Relaxed structures from a DFT study of Cl on O's site in amorphous InGaZnO4 (cooled at 3 K/ps)

They can include metastable forms and reference structures, such as a clean host or a free molecule. Learned potentials proposed many of the starting structures, and made any amorphous part.

A periodic cell (1 Cl, 24 Ga, 24 In, 95 O and 24 Zn atoms, charge +1), relaxed in r2SCAN:
168
Lattice="12.7998 0 0 0 12.7998 0 0 0 12.7998" pbc="T T T"
In 1.526 2.422 0.137
O 7.04 11.4 0.054
O 4.13 6.41 0.287
O 6.404 8.732 0.355
O 1.63 11.766 0.354
O 9.623 10.403 0.616
O 4.593 3.482 0.815
In 9.763 6.523 0.829
O 11.52 12.262 0.757
O 1.868 4.643 0.881
O 11.337 7.725 0.981
Ga 3.441 8.017 0.953
O 1.628 7.992 1.066
In 3.311 12.64 1.131
O 12.537 1.965 1.207
O 9.096 4.581 1.236
O 11.821 4.854 1.205
O 4.57 10.859 1.18
Ga 3.678 4.984 1.355
O 12.601 9.789 1.505
Ga 0.254 11.534 1.506
O 5.221 0.576 1.619
Zn 9.543 12.258 1.633
O 6.51 6.143 1.738
Ga 6.259 11.794 1.737
O 2.433 1.628 1.865
In 10.761 3.17 1.915
Ga 5.304 2.33 2.09
O 9.967 1.269 2.242
O 7.068 2.937 2.232
Ga 7.553 4.745 2.241
Ga 0.549 5.09 2.211
Zn 6.751 8.374 2.341
In 10.539 9.236 2.299
O 8.8 7.913 2.389
O 7.724 12.68 2.547
O 4.335 8.198 2.561
Ga 0.729 8.549 2.656
O 6.42 10.379 3.026
In 0.8 1.495 3.144
O 3.473 5.194 3.149
O 0.502 6.652 3.15
O 10.034 11.076 3.24
O 0.311 12.135 3.252
In 4.185 10.135 3.358
O 3.183 11.961 3.449
O 0.618 3.72 3.463
In 8.442 1.739 3.589
O 4.642 2.642 3.761
O 11.958 8.793 3.847
O 1.975 9.431 3.781
O 10.079 3.288 4.02
O 7.773 5.035 4.045
In 4.619 6.653 4.096
In 8.063 11.295 4.085
Zn 3.951 0.791 4.215
Zn 2.657 3.649 4.158
Zn 8.407 7.041 4.2
O 6.457 7.705 4.308
O 10.309 6.334 4.378
Ga 11.941 7.049 4.428
In 11.155 12.451 4.371
Zn 6.158 3.816 4.455
O 12.197 1.375 4.708
O 2.269 1.727 4.689
Zn 11.94 3.204 4.877
In 1.47 11.285 4.932
O 9.117 0.158 5.029
O 7.203 2.376 5.146
In 9.464 4.719 5.439
Zn 1.805 8.294 5.423
O 8.219 9.773 5.406
O 5.42 0.007 5.457
O 5.292 5.162 5.503
O 4.666 10.037 5.48
O 3.374 7.264 5.713
O 0.325 7.062 5.859
O 12.191 11.515 5.948
O 2.121 4.2 6.046
In 6.354 8.936 6.003
O 11.888 4.539 6.21
Ga 5.922 1.599 6.253
O 8.398 6.456 6.325
Ga 0.768 5.367 6.406
O 2.719 12.294 6.415
O 1.397 9.82 6.532
Ga 4.428 11.589 6.463
Zn 4.005 4.251 6.639
In 2.258 1.56 6.738
Zn 8.673 0.546 6.836
O 4.314 2.357 6.752
Zn 6.606 5.84 6.751
Zn 12.233 9.701 6.918
Ga 8.993 10.012 7.071
O 10.444 8.981 7.282
O 9.425 4.057 7.503
Ga 3.845 7.279 7.462
O 5.675 7.511 7.453
Zn 12.075 12.66 7.537
O 7.134 1.417 7.611
Zn 9.672 7.208 7.573
O 8.591 11.623 7.795
O 0.489 1.28 7.851
O 7.432 9.336 7.874
O 10.156 0.998 8.113
Zn 11.499 4.78 8.14
O 3.803 5.52 8.137
O 4.991 11.148 8.186
O 0.632 5.61 8.287
O 6.362 4.751 8.38
Zn 1.861 9.883 8.465
Ga 9.85 2.675 8.672
Zn 8.183 4.89 8.822
O 3.089 8.308 8.775
O 0.087 9.063 8.788
O 10.918 6.448 8.862
Zn 6.859 11.037 8.888
O 11.441 11.43 8.885
Cl 2.552 2.755 9.133
Zn 2.151 5.03 9.124
O 8.44 6.785 9.317
In 6.731 7.992 9.309
O 4.646 0.798 9.445
Zn 12.725 7.213 9.357
In 6.638 1.893 9.498
O 11.372 3.338 9.458
Ga 4.992 5.104 9.615
Ga 4.026 11.854 9.62
In 9.607 12.266 9.588
In 0.201 2.138 9.747
O 2.28 11.339 9.729
Ga 11.539 9.821 9.848
O 8.456 3.049 9.907
O 7.465 12.627 10.023
O 5.129 3.378 10.345
O 5.455 6.778 10.479
Ga 9.916 6.92 10.524
O 6.635 9.663 10.589
O 3.207 5.401 10.665
In 3.287 7.526 10.7
O 9.724 10.34 10.657
O 11.3 8.139 10.806
Ga 4.225 1.8 10.906
O 1.13 7.161 11.128
O 4.853 11.598 11.289
Zn 1.143 11.857 11.25
O 0.21 0.893 11.383
O 0.696 3.693 11.378
O 10.229 0.088 11.498
O 12.423 10.452 11.474
O 10.297 5.431 11.595
Ga 6.469 12.541 11.565
O 6.099 1.54 11.697
In 8.931 3.832 11.866
O 7.132 4.801 11.887
Zn 1.628 5.405 11.875
O 3.009 1.24 12.045
O 8.606 7.451 12.008
Zn 11.817 4.313 12.053
O 3.736 8.934 12.13
In 8.203 9.549 12.083
Ga 10.766 11.179 12.132
Zn 5.884 3.47 12.237
Ga 5.232 10.041 12.325
Ga 11.497 1.084 12.545
O 10.567 2.737 12.465
In 6.367 6.685 12.511
In 12.778 8.461 12.458

A periodic cell (1 Cl, 24 Ga, 24 In, 95 O and 24 Zn atoms, charge +1), relaxed in HSE06:
168
Lattice="12.7998 0 0 0 12.7998 0 0 0 12.7998" pbc="T T T"
In 1.509 2.413 0.143
O 7.025 11.405 0.06
O 4.135 6.405 0.305
O 6.404 8.741 0.331
O 1.626 11.786 0.375
O 9.612 10.407 0.61
O 4.603 3.489 0.829
In 9.732 6.552 0.816
O 11.514 12.27 0.764
O 1.873 4.638 0.889
O 11.319 7.73 0.961
Ga 3.434 8.003 0.964
O 1.624 8.007 1.066
O 12.52 1.968 1.203
O 9.101 4.607 1.228
O 11.828 4.835 1.213
O 4.558 10.874 1.191
In 3.297 12.645 1.169
Ga 3.676 4.979 1.363
O 12.595 9.789 1.498
Ga 0.243 11.534 1.513
O 5.208 0.582 1.634
Zn 9.537 12.281 1.631
O 6.563 6.184 1.714
Ga 6.254 11.806 1.742
O 2.401 1.62 1.872
In 10.738 3.182 1.898
Ga 5.288 2.334 2.104
O 9.874 1.331 2.157
Ga 7.562 4.763 2.234
Ga 0.549 5.078 2.212
O 7.036 2.971 2.281
Zn 6.76 8.362 2.332
In 10.541 9.245 2.281
O 8.816 7.926 2.393
O 4.321 8.204 2.571
O 7.712 12.682 2.565
Ga 0.723 8.552 2.653
O 6.419 10.381 3.013
In 0.782 1.489 3.148
O 0.487 6.65 3.129
O 3.494 5.203 3.151
O 10.041 11.088 3.229
O 0.316 12.122 3.263
In 4.198 10.135 3.363
O 0.628 3.713 3.462
O 3.188 11.946 3.453
In 8.44 1.741 3.597
O 4.609 2.634 3.766
O 11.944 8.783 3.822
O 1.963 9.429 3.784
O 10.065 3.299 4.008
O 7.779 5.044 4.037
In 4.607 6.662 4.114
In 8.072 11.293 4.066
Zn 3.927 0.787 4.238
Zn 2.65 3.639 4.162
Zn 8.411 7.034 4.198
O 6.449 7.701 4.314
Zn 6.159 3.808 4.435
O 10.312 6.335 4.412
Ga 11.941 7.048 4.413
In 11.16 12.414 4.397
O 12.132 1.377 4.637
O 2.229 1.707 4.714
Zn 11.93 3.212 4.855
In 1.477 11.27 4.931
O 9.12 0.15 5.026
O 7.189 2.363 5.141
In 9.457 4.718 5.432
Zn 1.802 8.293 5.426
O 8.2 9.801 5.4
O 5.403 0.016 5.472
O 5.292 5.154 5.489
O 4.688 10.043 5.471
O 3.389 7.289 5.726
O 0.329 7.051 5.832
O 2.136 4.232 6.031
In 6.357 8.934 5.995
O 12.208 11.53 5.962
O 11.908 4.523 6.21
Ga 5.916 1.6 6.262
O 8.401 6.43 6.336
Ga 0.77 5.368 6.4
O 2.725 12.274 6.406
O 1.392 9.82 6.534
Ga 4.437 11.581 6.465
Zn 4.007 4.249 6.636
Zn 6.593 5.846 6.742
Zn 8.664 0.53 6.844
In 2.275 1.526 6.753
O 4.302 2.348 6.755
Zn 12.229 9.71 6.934
Ga 8.984 10.011 7.06
O 10.435 8.984 7.24
O 9.441 4.038 7.488
Ga 3.857 7.28 7.473
O 5.679 7.521 7.454
O 7.127 1.427 7.617
Zn 9.682 7.212 7.564
Zn 12.081 12.663 7.564
O 7.437 9.312 7.845
O 8.591 11.608 7.812
O 0.522 1.264 7.877
O 10.144 0.988 8.125
Zn 11.512 4.778 8.133
O 3.821 5.522 8.137
O 4.995 11.15 8.186
O 0.646 5.621 8.278
O 6.37 4.773 8.384
Zn 1.862 9.873 8.472
Ga 9.856 2.67 8.672
Zn 8.198 4.887 8.788
O 3.094 8.297 8.786
O 0.082 9.069 8.796
O 10.923 6.444 8.857
Zn 6.868 11.009 8.899
O 11.435 11.42 8.89
Cl 2.557 2.758 9.138
Zn 2.169 5.036 9.105
O 8.454 6.781 9.316
In 6.753 7.979 9.297
O 11.392 3.319 9.431
Zn 12.726 7.215 9.359
O 4.645 0.786 9.461
In 6.65 1.875 9.511
Ga 5.005 5.107 9.616
Ga 4.032 11.842 9.621
In 9.611 12.255 9.595
O 2.288 11.334 9.74
In 0.219 2.145 9.758
O 8.462 3.05 9.902
Ga 11.548 9.826 9.869
O 7.475 12.63 10.031
O 5.136 3.373 10.341
O 5.469 6.782 10.478
Ga 9.925 6.92 10.516
O 6.698 9.655 10.545
O 3.217 5.42 10.654
In 3.29 7.531 10.704
O 9.74 10.342 10.668
O 11.307 8.136 10.801
Ga 4.224 1.8 10.906
O 1.139 7.163 11.142
O 4.875 11.56 11.273
Zn 1.148 11.857 11.266
O 0.204 0.901 11.381
O 0.7 3.694 11.39
O 10.239 0.081 11.495
O 12.424 10.446 11.492
O 10.296 5.437 11.589
Ga 6.466 12.53 11.558
O 6.093 1.528 11.689
In 8.936 3.852 11.85
O 7.134 4.792 11.92
Zn 1.652 5.396 11.875
O 8.604 7.462 12
O 3.014 1.27 12.062
Zn 11.813 4.309 12.069
O 3.744 8.917 12.143
In 8.203 9.556 12.07
Ga 10.768 11.181 12.141
Zn 5.879 3.459 12.235
O 10.558 2.744 12.44
Ga 5.213 10.049 12.368
Ga 11.488 1.091 12.542
In 6.369 6.691 12.498
In 12.775 8.449 12.461

A periodic cell (1 Cl, 24 Ga, 24 In, 95 O and 24 Zn atoms, charge -1), relaxed in r2SCAN:
168
Lattice="12.7998 0 0 0 12.7998 0 0 0 12.7998" pbc="T T T"
O 6.988 11.482 0.013
O 1.649 11.827 0.347
O 4.124 6.301 0.366
O 6.476 8.732 0.431
O 9.616 10.459 0.605
In 9.814 6.431 0.741
O 11.534 12.304 0.722
O 1.839 4.632 0.806
O 4.574 3.38 0.85
O 11.316 7.741 0.938
Ga 3.431 7.925 0.958
O 1.616 8.024 1.002
O 12.581 2.038 1.149
O 11.755 4.886 1.122
O 5.26 0.553 1.339
O 9.065 4.565 1.314
O 4.589 10.776 1.321
Ga 3.635 4.854 1.355
In 3.311 12.472 1.375
O 12.585 9.813 1.452
Ga 0.245 11.554 1.467
Zn 9.528 12.269 1.628
O 2.451 1.548 1.74
Ga 6.295 11.782 1.721
In 10.756 3.184 1.895
Ga 5.394 2.241 2.042
O 6.363 6.147 1.961
Ga 0.503 5.095 2.091
Ga 7.528 4.782 2.288
In 10.526 9.229 2.267
O 10.075 1.21 2.355
O 7.102 2.945 2.369
O 8.824 7.909 2.414
Zn 6.853 8.438 2.383
O 4.304 8.157 2.568
Ga 0.733 8.564 2.588
O 7.713 12.721 2.578
In 0.815 1.531 3.042
O 0.524 6.653 3.049
O 3.476 5.081 3.147
O 6.46 10.403 3.078
O 10.039 11.079 3.24
O 0.338 12.153 3.211
O 0.579 3.75 3.391
In 4.208 10.061 3.424
O 3.251 11.955 3.506
In 8.492 1.751 3.639
O 4.776 2.47 3.739
O 1.976 9.463 3.711
O 11.982 8.784 3.799
In 4.821 6.524 3.886
O 10.097 3.287 4.017
Zn 2.563 3.695 4.143
O 7.817 5.03 4.106
In 8.088 11.336 4.123
Zn 8.467 7.067 4.223
Zn 3.983 0.787 4.333
O 10.376 6.313 4.319
O 6.509 7.754 4.321
In 11.156 12.518 4.315
Ga 12.002 7.027 4.361
Zn 6.232 3.692 4.453
O 2.279 1.775 4.603
O 12.286 1.383 4.685
Zn 11.948 3.199 4.832
In 1.432 11.279 4.908
O 9.148 0.175 5.077
O 7.275 2.298 5.268
Zn 1.888 8.232 5.312
In 9.527 4.753 5.444
O 5.361 5.096 5.439
O 3.487 7.211 5.458
O 8.187 9.819 5.451
O 4.572 10.065 5.577
O 5.444 12.742 5.559
O 0.409 6.997 5.769
O 12.172 11.578 5.932
In 6.305 8.988 5.992
O 2.104 4.128 6.059
O 11.869 4.52 6.175
Ga 5.941 1.542 6.342
O 8.477 6.55 6.28
Ga 0.75 5.317 6.403
O 1.325 9.745 6.402
O 2.639 12.341 6.359
Zn 4.072 4.131 6.541
Ga 4.342 11.629 6.577
In 2.147 1.628 6.667
O 4.278 2.248 6.703
Zn 6.683 5.882 6.655
Zn 8.603 0.65 6.867
Zn 12.142 9.791 6.88
Ga 8.877 10.094 7.143
Ga 3.896 7.057 7.211
O 10.35 9.088 7.35
O 5.658 7.54 7.4
O 9.461 4.108 7.487
Zn 11.984 12.746 7.538
Zn 9.686 7.278 7.604
O 0.414 1.382 7.802
O 7.059 1.458 7.771
O 8.518 11.724 7.812
O 7.259 9.498 7.903
O 3.924 5.36 8.01
O 10.122 1.058 8.109
Zn 11.465 4.78 8.13
Zn 1.847 9.488 8.24
O 6.483 4.965 8.332
O 0.574 5.518 8.265
O 4.859 11.436 8.346
O 2.69 7.685 8.408
Ga 9.833 2.73 8.697
O 12.763 9.054 8.683
Zn 8.265 4.988 8.875
O 10.905 6.446 8.876
O 11.382 11.494 8.872
Zn 2.238 5.317 9.002
Zn 6.734 11.176 9.013
Cl 2.653 2.817 9.074
O 8.468 6.93 9.284
Zn 12.689 7.209 9.345
In 6.712 8.047 9.3
O 11.362 3.36 9.486
Ga 5.071 5.23 9.573
In 9.516 12.332 9.608
In 6.603 2.085 9.663
In 0.275 2.263 9.703
O 2.781 9.91 9.848
Ga 11.479 9.853 9.789
O 8.48 3.217 9.879
Ga 3.791 11.44 9.898
O 7.43 12.648 10.121
O 2.444 12.692 10.174
O 5.21 3.566 10.259
O 5.004 0.942 10.471
O 5.463 6.882 10.468
In 3.169 7.855 10.502
O 3.207 5.656 10.576
Ga 9.872 6.936 10.568
O 6.597 9.682 10.628
O 9.71 10.382 10.642
O 11.261 8.181 10.787
Ga 3.319 1.372 11.001
O 1.075 7.242 11.066
O 0.621 3.807 11.309
Zn 1.014 11.955 11.263
O 0.152 1.016 11.356
O 12.415 10.514 11.412
O 10.235 0.128 11.484
O 4.76 11.529 11.476
Ga 6.321 0.043 11.634
O 10.1 5.359 11.57
Zn 1.672 5.449 11.762
O 7.017 1.919 11.946
Zn 11.651 4.272 11.867
In 8.605 3.534 12.024
O 8.64 7.515 12.024
Zn 5.643 3.404 12.097
In 8.192 9.597 12.062
Ga 10.751 11.226 12.099
O 6.996 4.821 12.204
O 3.885 8.803 12.208
In 12.749 8.487 12.403
Ga 5.285 10.021 12.393
Ga 11.481 1.145 12.53
O 10.465 2.727 12.523
In 6.236 6.689 12.597
In 1.606 2.414 12.781

A periodic cell (1 Cl, 24 Ga, 24 In, 95 O and 24 Zn atoms, charge -1), relaxed in HSE06:
168
Lattice="12.7998 0 0 0 12.7998 0 0 0 12.7998" pbc="T T T"
In 1.589 2.41 0
O 6.987 11.515 0.036
O 4.128 6.309 0.373
O 6.471 8.745 0.398
O 1.64 11.842 0.391
O 9.602 10.464 0.604
In 9.793 6.449 0.722
O 11.527 12.313 0.738
O 4.564 3.385 0.832
O 1.839 4.631 0.81
O 11.299 7.744 0.925
Ga 3.419 7.922 0.962
O 1.61 8.041 1.001
O 11.758 4.874 1.138
O 12.563 2.039 1.15
O 9.057 4.588 1.303
Ga 3.632 4.859 1.347
O 4.568 10.798 1.318
O 5.221 0.563 1.413
In 3.283 12.484 1.432
O 12.572 9.811 1.45
Ga 0.224 11.55 1.489
Zn 9.502 12.294 1.616
Ga 6.277 11.801 1.733
O 2.42 1.554 1.769
In 10.718 3.201 1.871
O 6.406 6.202 1.924
Ga 5.334 2.267 2.069
Ga 0.506 5.077 2.1
O 9.938 1.294 2.223
Ga 7.526 4.809 2.279
In 10.521 9.234 2.252
O 7.025 2.996 2.43
O 8.831 7.927 2.419
Zn 6.85 8.408 2.366
O 4.289 8.163 2.571
Ga 0.723 8.566 2.586
O 7.686 12.722 2.607
O 0.512 6.651 3.028
In 0.782 1.522 3.05
O 3.495 5.088 3.135
O 6.446 10.401 3.061
O 10.039 11.095 3.226
O 0.34 12.13 3.237
O 0.602 3.738 3.394
In 4.221 10.057 3.427
O 3.251 11.932 3.527
In 8.479 1.755 3.637
O 1.967 9.456 3.712
O 4.679 2.498 3.753
O 11.965 8.773 3.779
In 4.788 6.541 3.909
O 10.072 3.296 3.999
Zn 2.602 3.643 4.132
O 7.821 5.052 4.094
In 8.084 11.332 4.101
Zn 8.47 7.065 4.219
O 10.382 6.308 4.332
Ga 12.002 7.022 4.345
O 6.489 7.747 4.326
Zn 3.953 0.781 4.368
Zn 6.221 3.692 4.427
In 11.157 12.453 4.367
O 12.181 1.383 4.595
O 2.218 1.724 4.644
Zn 11.931 3.21 4.797
In 1.452 11.266 4.916
O 9.145 0.168 5.069
O 7.24 2.284 5.244
Zn 1.876 8.223 5.305
In 9.519 4.755 5.426
O 5.357 5.093 5.424
O 8.166 9.846 5.438
O 3.487 7.221 5.476
O 4.593 10.07 5.57
O 5.424 12.754 5.571
O 0.412 6.976 5.742
O 2.131 4.137 6.036
In 6.306 8.984 5.984
O 12.196 11.59 5.963
O 11.895 4.503 6.164
O 8.486 6.54 6.277
Ga 5.936 1.543 6.352
Ga 0.767 5.303 6.383
O 1.322 9.738 6.401
O 2.649 12.317 6.375
Zn 4.074 4.132 6.542
Zn 6.678 5.896 6.63
Ga 4.354 11.619 6.584
In 2.174 1.598 6.702
O 4.271 2.242 6.716
Zn 8.602 0.621 6.878
Zn 12.143 9.793 6.894
Ga 8.87 10.088 7.125
Ga 3.905 7.053 7.222
O 10.346 9.087 7.287
O 5.656 7.55 7.394
O 9.478 4.094 7.457
Zn 9.703 7.281 7.594
Zn 11.998 12.754 7.577
O 0.454 1.37 7.835
O 7.058 1.468 7.772
O 8.531 11.702 7.833
O 7.268 9.47 7.869
O 3.945 5.358 8.014
O 10.118 1.047 8.117
Zn 11.489 4.782 8.109
O 0.598 5.522 8.243
Zn 1.842 9.457 8.239
O 6.503 5.009 8.322
O 4.87 11.437 8.35
O 2.697 7.664 8.418
Ga 9.849 2.728 8.677
O 12.757 9.06 8.693
Zn 8.286 4.983 8.836
O 10.918 6.441 8.869
O 11.387 11.489 8.89
Zn 2.258 5.326 8.992
Zn 6.75 11.14 9.036
Cl 2.668 2.807 9.109
O 8.492 6.928 9.276
Zn 12.691 7.208 9.345
In 6.739 8.028 9.28
O 11.387 3.348 9.439
Ga 5.1 5.232 9.565
In 9.528 12.323 9.619
In 6.626 2.07 9.676
In 0.29 2.277 9.721
O 2.8 9.881 9.833
Ga 11.499 9.863 9.82
O 8.497 3.22 9.856
Ga 3.8 11.403 9.894
O 7.445 12.662 10.113
O 5.256 3.572 10.246
O 2.474 12.662 10.213
O 5.483 6.884 10.459
In 3.164 7.849 10.508
O 5.025 0.974 10.566
O 3.215 5.669 10.576
Ga 9.884 6.94 10.56
O 6.683 9.671 10.572
O 9.731 10.387 10.659
O 11.271 8.181 10.785
Ga 3.315 1.346 11.04
O 1.075 7.242 11.076
O 0.622 3.806 11.319
Zn 1.016 11.973 11.305
O 0.141 1.02 11.357
O 12.42 10.512 11.44
O 4.828 11.481 11.421
O 10.24 0.122 11.49
Ga 6.355 0.037 11.63
O 10.112 5.376 11.571
Zn 1.685 5.442 11.758
O 7.066 1.933 11.942
Zn 11.659 4.284 11.9
In 8.617 3.551 11.992
O 8.65 7.527 12.017
Zn 5.674 3.394 12.094
In 8.194 9.598 12.05
Ga 10.753 11.229 12.115
O 7.009 4.831 12.208
O 3.878 8.796 12.211
In 12.742 8.475 12.408
Ga 5.255 10.026 12.438
Ga 11.468 1.153 12.535
O 10.469 2.746 12.486
In 6.229 6.691 12.578

A periodic cell (24 Ga, 24 In, 96 O and 24 Zn atoms), relaxed in r2SCAN:
168
Lattice="12.7998 0 0 0 12.7998 0 0 0 12.7998" pbc="T T T"
In 1.544 2.441 0.087
O 7.054 11.385 0.085
O 4.107 6.433 0.292
O 6.428 8.697 0.388
O 1.656 11.836 0.355
O 9.629 10.407 0.648
In 9.947 6.352 0.803
O 11.538 12.28 0.755
O 4.569 3.509 0.895
O 1.817 4.667 0.873
O 11.342 7.762 0.963
Ga 3.488 8.076 0.953
O 1.673 8.085 1.089
O 12.546 1.994 1.158
O 9.004 4.519 1.212
O 4.599 10.814 1.223
O 11.699 4.93 1.3
In 3.339 12.559 1.28
Ga 3.628 5.007 1.36
O 5.271 0.591 1.467
O 12.614 9.818 1.53
Ga 0.271 11.561 1.508
Zn 9.535 12.264 1.646
O 2.45 1.593 1.8
In 10.754 3.16 1.841
O 6.464 6.166 1.822
Ga 6.277 11.778 1.765
Ga 5.273 2.31 2.11
O 9.906 1.296 2.179
Ga 0.493 5.114 2.199
Ga 7.528 4.773 2.287
In 10.54 9.214 2.319
O 7.006 2.974 2.406
O 8.832 7.901 2.447
Zn 6.806 8.345 2.367
O 4.332 8.203 2.595
O 7.709 12.686 2.606
Ga 0.764 8.596 2.687
In 0.835 1.52 3.124
O 0.537 6.682 3.144
O 6.446 10.373 3.072
O 3.474 5.193 3.164
O 10.051 11.084 3.251
O 0.375 12.147 3.261
O 0.646 3.734 3.441
In 4.23 10.119 3.429
O 3.273 11.986 3.47
In 8.468 1.755 3.626
O 4.624 2.581 3.797
O 1.998 9.481 3.838
O 11.984 8.805 3.866
O 10.087 3.296 4.004
O 7.818 5.07 4.08
In 4.651 6.644 4.088
In 8.089 11.3 4.127
Zn 2.667 3.653 4.169
Zn 8.46 7.061 4.24
Zn 3.941 0.791 4.388
Zn 6.182 3.765 4.441
O 10.375 6.337 4.435
O 6.468 7.721 4.354
In 11.19 12.435 4.38
Ga 12.001 7.06 4.453
O 12.167 1.399 4.614
O 2.241 1.748 4.746
Zn 11.957 3.234 4.828
In 1.494 11.333 5.003
O 9.156 0.167 5.054
O 7.249 2.383 5.221
In 9.491 4.715 5.443
O 5.344 5.151 5.472
Zn 1.853 8.335 5.478
O 8.24 9.777 5.452
O 4.678 10.07 5.549
O 5.468 0.017 5.568
O 3.409 7.268 5.732
O 0.389 7.07 5.883
In 6.364 8.954 6.04
O 12.22 11.528 5.97
O 2.176 4.196 6.072
O 11.978 4.521 6.209
Ga 5.976 1.617 6.346
O 8.452 6.474 6.342
Ga 0.833 5.378 6.444
O 2.771 12.387 6.408
Zn 4.07 4.281 6.636
O 1.438 9.857 6.601
Ga 4.444 11.612 6.565
Zn 6.647 5.875 6.715
In 2.296 1.706 6.846
O 4.371 2.398 6.819
Zn 8.7 0.559 6.863
Zn 12.263 9.733 6.994
Ga 9.007 10.006 7.123
O 10.468 8.983 7.332
O 9.524 4.051 7.509
Ga 3.855 7.269 7.493
O 5.687 7.521 7.47
Zn 9.725 7.197 7.609
Zn 12.045 12.656 7.585
O 7.195 1.443 7.692
O 0.495 1.243 7.82
O 8.601 11.63 7.805
O 7.435 9.353 7.93
O 10.194 0.984 8.15
Zn 11.55 4.762 8.117
O 3.833 5.507 8.148
O 0.711 5.573 8.326
O 4.969 11.124 8.281
O 6.434 4.841 8.363
Zn 1.906 9.866 8.545
Ga 9.903 2.667 8.707
Zn 8.249 4.881 8.826
O 3.11 8.283 8.821
O 0.119 9.039 8.836
O 2.338 2.793 8.932
O 10.963 6.405 8.894
O 11.419 11.363 8.878
Zn 6.839 11.012 8.969
Zn 2.218 4.755 9.087
O 8.474 6.806 9.319
In 6.738 7.973 9.335
O 4.617 0.832 9.371
Zn 12.786 7.169 9.379
O 11.466 3.304 9.481
In 6.649 1.845 9.59
Ga 5.056 5.12 9.592
In 9.591 12.23 9.607
In 0.425 2.15 9.681
Ga 4.054 11.907 9.725
O 2.307 11.357 9.783
O 8.497 3.092 9.876
Ga 11.532 9.769 9.875
Ga 3.617 2.164 10.115
O 7.444 12.553 10.069
O 5.085 3.338 10.175
O 5.46 6.767 10.496
Ga 9.91 6.883 10.559
O 3.202 5.317 10.662
In 3.312 7.453 10.741
O 6.617 9.629 10.654
O 9.728 10.294 10.689
O 11.313 8.09 10.834
O 1.155 7.17 11.158
O 0.212 0.897 11.331
O 0.668 3.712 11.311
Zn 1.125 11.868 11.255
O 4.905 11.704 11.374
O 10.237 0.05 11.494
Zn 11.611 4.087 11.468
O 10.155 5.308 11.55
O 12.428 10.44 11.49
O 3.048 1.672 11.732
Ga 6.523 12.672 11.691
O 6.705 1.707 11.765
Zn 1.581 5.38 11.838
In 8.682 3.667 11.95
O 6.899 4.683 11.93
Zn 5.557 3.267 12.117
O 8.639 7.39 12.063
O 3.792 8.95 12.108
In 8.227 9.486 12.134
Ga 10.771 11.161 12.155
Ga 5.305 10.057 12.302
O 10.493 2.695 12.407
Ga 11.506 1.084 12.501
In 0.018 8.473 12.48
In 6.373 6.619 12.56
